Relaxed point defects in Ti4MoC5 (R-3m)

Each is one defect in a periodic cell, named by the atoms that it adds and removes. Nearby atoms may have rearranged, and its site needn't be the most stable one. Unless it was free, the lattice is the bulk crystal's, which may come from another functional.

Nb in place of one Ti atom (C45Mo9NbTi35), relaxed in r2SCAN:
90
Lattice="4.5838 7.9393 0 -9.1676 0 0 -13.7513 -9.7036 12.5527" pbc="T T T"
Mo -9.161 -0.002 0.004
Mo -6.109 0.005 0.002
Mo -3.058 0.001 0.002
Mo -7.639 2.648 0.004
Mo -1.528 2.651 0.004
Mo -3.055 5.295 0
Mo 0.008 5.293 0.004
Mo 3.054 5.298 0
C -7.637 0.884 1.267
C -4.582 0.884 1.267
C -1.525 0.884 1.265
C -6.109 3.531 1.265
C -3.053 3.53 1.267
C 0.002 3.53 1.268
C -4.581 6.177 1.267
C -1.526 6.177 1.265
C 1.53 6.176 1.268
Ti -10.694 -0.881 2.526
Ti -7.637 -0.88 2.528
Ti -4.581 -0.881 2.531
Ti -9.165 1.766 2.526
Ti -6.109 1.766 2.528
Ti -3.054 1.766 2.529
Ti -7.638 4.412 2.532
Ti -4.581 4.411 2.527
Ti -1.525 4.412 2.531
C -10.693 -2.646 3.762
C -7.637 -2.646 3.762
C -4.581 -2.645 3.761
C -9.165 0.001 3.761
C -6.108 0.001 3.762
C -3.054 0.002 3.762
C -7.636 2.649 3.762
C -4.582 2.648 3.763
C -1.527 2.648 3.762
Ti -12.223 -1.764 5.029
Ti -9.165 -1.771 5.017
Ti -6.106 -1.764 5.029
Ti -10.7 0.889 5.017
Ti -7.629 0.889 5.018
Ti -4.581 0.886 5.029
Ti -9.165 3.534 5.029
Ti -6.107 3.53 5.028
Ti -3.055 3.529 5.028
C -15.276 -3.527 6.278
C -12.22 -3.527 6.278
C -9.165 -3.529 6.275
C -13.748 -0.881 6.277
C -10.707 -0.889 6.265
C -7.622 -0.889 6.264
C -9.165 1.783 6.264
C -6.106 1.767 6.275
C -3.055 1.767 6.275
Ti -15.283 -5.28 7.523
Ti -12.213 -5.28 7.523
Ti -9.165 -5.292 7.52
Ti -10.699 -2.657 7.523
Ti -7.63 -2.657 7.522
Ti -13.748 -2.646 7.527
Ti -12.234 0.001 7.522
Nb -9.165 0.001 7.521
Ti -6.095 0.002 7.523
C -16.804 -4.409 8.79
C -13.748 -4.407 8.793
C -10.693 -4.409 8.79
C -15.274 -1.763 8.793
C -12.222 -1.764 8.793
C -9.165 -1.779 8.802
C -13.748 0.883 8.79
C -10.707 0.893 8.802
C -7.623 0.892 8.802
Ti -16.807 -6.173 10.026
Ti -13.748 -6.163 10.04
Ti -10.689 -6.172 10.031
Ti -15.274 -3.526 10.03
Ti -12.222 -3.526 10.026
Ti -9.165 -3.53 10.026
Ti -13.748 -0.882 10.026
Ti -10.701 -0.885 10.042
Ti -7.627 -0.885 10.04
C -19.86 -7.938 11.29
C -16.805 -7.938 11.29
C -13.748 -7.938 11.293
C -18.331 -5.291 11.293
C -15.278 -5.291 11.291
C -12.22 -5.291 11.29
C -16.804 -2.646 11.29
C -13.748 -2.645 11.291
C -10.693 -2.646 11.291
Mo -18.328 -7.061 12.551

Nb in place of one Mo atom (C45Mo8NbTi36), relaxed in r2SCAN:
90
Lattice="4.5838 7.9393 0 -9.1676 0 0 -13.7513 -9.7036 12.5527" pbc="T T T"
Mo -6.08 0 0
Mo -3.088 0 0
Nb 0 0 0
Mo -1.543 2.673 0
Mo 1.543 2.673 0
Mo -3.041 5.266 0
Mo 0 5.293 0.001
Mo 3.041 5.266 0
C -7.629 0.889 1.269
C -4.584 0.882 1.278
C -1.539 0.889 1.269
C -6.112 3.529 1.277
C -3.055 3.529 1.277
C 0 3.533 1.264
C -4.584 6.163 1.27
C -1.524 6.173 1.265
C 1.524 6.173 1.265
Ti -10.699 -0.885 2.537
Ti -7.636 -0.885 2.537
Ti -4.584 -0.882 2.537
Ti -9.168 1.769 2.537
Ti -6.105 1.768 2.53
Ti -3.062 1.768 2.53
Ti -7.639 4.41 2.537
Ti -4.584 4.403 2.531
Ti -1.529 4.41 2.537
C -10.696 -2.646 3.765
C -7.639 -2.646 3.765
C -4.584 -2.646 3.765
C -9.168 0 3.768
C -6.112 -0.001 3.766
C -3.056 -0.001 3.766
C -7.64 2.647 3.765
C -4.584 2.646 3.775
C -1.527 2.647 3.765
Ti -12.223 -1.764 5.033
Ti -9.168 -1.765 5.032
Ti -6.112 -1.764 5.033
Ti -10.696 0.882 5.031
Ti -7.64 0.882 5.031
Ti -4.584 0.884 5.032
Ti -9.168 3.529 5.032
Ti -6.111 3.528 5.033
Ti -3.057 3.528 5.033
C -12.223 -3.528 6.276
C -9.168 -3.528 6.277
C -6.112 -3.528 6.276
C -10.695 -0.882 6.276
C -7.64 -0.882 6.276
C -4.584 -0.882 6.276
C -9.168 1.764 6.276
C -6.112 1.764 6.277
C -3.056 1.764 6.277
Ti -15.278 -5.293 7.52
Ti -12.224 -5.293 7.52
Ti -9.168 -5.293 7.521
Ti -13.751 -2.648 7.521
Ti -10.696 -2.647 7.521
Ti -7.64 -2.647 7.521
Ti -12.223 0 7.519
Ti -9.168 0 7.52
Ti -6.112 0 7.519
C -16.808 -4.411 8.787
C -13.751 -4.411 8.778
C -10.695 -4.411 8.787
C -15.279 -1.764 8.787
C -12.224 -1.764 8.787
C -9.168 -1.764 8.785
C -13.751 0.882 8.788
C -10.696 0.882 8.787
C -7.639 0.882 8.787
Ti -16.806 -6.175 10.015
Ti -13.751 -6.168 10.022
Ti -10.696 -6.175 10.015
Ti -15.273 -3.532 10.023
Ti -12.23 -3.532 10.023
Ti -9.168 -3.533 10.015
Ti -13.751 -0.882 10.016
Ti -10.699 -0.879 10.016
Ti -7.636 -0.879 10.016
C -19.859 -7.937 11.288
C -16.811 -7.937 11.288
C -13.751 -7.927 11.283
C -18.335 -5.297 11.288
C -15.28 -5.293 11.276
C -12.223 -5.293 11.276
C -16.796 -2.653 11.284
C -10.706 -2.653 11.284
C -13.751 -2.646 11.275
Mo -18.335 -7.058 12.551

Nb in place of one C atom (C44Mo9NbTi36), relaxed in r2SCAN:
90
Lattice="4.5838 7.9393 0 -9.1676 0 0 -13.7513 -9.7036 12.5527" pbc="T T T"
Mo -4.621 2.623 0.014
Mo -1.624 2.664 0.048
Mo -0.037 5.335 0
Mo 3.01 5.271 0.012
Mo -4.61 7.844 0.045
Mo -1.534 7.889 0.001
Mo -7.574 2.683 0.419
C -7.642 0.869 1.336
C -4.585 0.874 1.26
C -1.531 0.88 1.278
C -3.055 3.503 1.274
C -0.011 3.532 1.333
C -4.605 6.189 1.274
C -1.542 6.168 1.286
C 1.522 6.18 1.265
C -6.048 3.564 1.362
Ti -7.631 -0.882 2.55
Ti -4.578 -0.877 2.524
Ti -4.564 4.424 2.539
Ti -1.524 4.416 2.545
Ti -10.704 -0.877 2.555
Ti -9.193 1.748 2.587
Ti -6.081 1.749 2.621
Ti -3.053 1.755 2.559
Ti -7.638 4.447 2.616
C -10.688 -2.636 3.779
C -7.637 -2.643 3.786
C -4.584 -2.638 3.772
C -9.169 -0.005 3.787
C -6.108 -0.005 3.775
C -3.053 0.003 3.765
C -7.633 2.648 3.809
C -4.573 2.645 3.78
C -1.533 2.646 3.777
Ti -12.214 -1.755 5.04
Ti -9.161 -1.758 5.034
Ti -6.11 -1.76 5.022
Ti -10.691 0.877 5.047
Ti -4.577 0.883 5.041
Ti -9.164 3.527 5.035
Ti -6.107 3.53 5.049
Ti -3.056 3.534 5.017
Ti -7.642 0.882 5.056
C -12.202 -3.53 6.265
C -9.172 -3.53 6.276
C -6.113 -3.53 6.252
C -10.694 -0.878 6.281
C -7.638 -0.882 6.275
C -4.575 -0.861 6.26
C -9.171 1.764 6.274
C -6.115 1.761 6.286
C -3.058 1.759 6.276
Ti -15.319 -5.28 7.45
Ti -12.217 -5.269 7.501
Ti -9.172 -5.297 7.527
Ti -7.648 -2.686 7.451
Ti -13.719 -2.627 7.469
Ti -10.691 -2.647 7.507
Ti -12.224 0.003 7.508
Ti -6.09 -0.009 7.496
Ti -9.166 -0.001 7.558
C -13.753 -4.285 8.684
C -15.172 -1.828 8.684
C -16.822 -4.42 8.767
C -10.705 -4.425 8.792
C -12.219 -1.762 8.789
C -9.173 -1.782 8.792
C -13.767 0.883 8.792
C -10.71 0.886 8.797
C -7.671 0.865 8.819
Ti -13.948 -5.795 9.835
Ti -7.413 -1.241 9.83
Ti -16.843 -6.191 10.035
Ti -10.689 -6.173 9.999
Ti -9.197 -3.553 10.037
Ti -15.308 -3.543 9.983
Ti -12.213 -3.511 10.037
Ti -13.732 -0.884 10.041
Ti -10.807 -0.949 9.975
Nb -13.07 -7.546 10.832
C -20.017 -7.969 11.301
C -16.821 -7.94 11.285
C -12.328 -5.41 11.301
C -18.363 -5.311 11.3
C -15.328 -5.265 11.299
C -16.808 -2.703 11.294
C -10.703 -2.66 11.283
C -13.761 -2.649 11.314
Mo -16.728 -9.664 12.545
Mo -16.79 -4.404 12.55
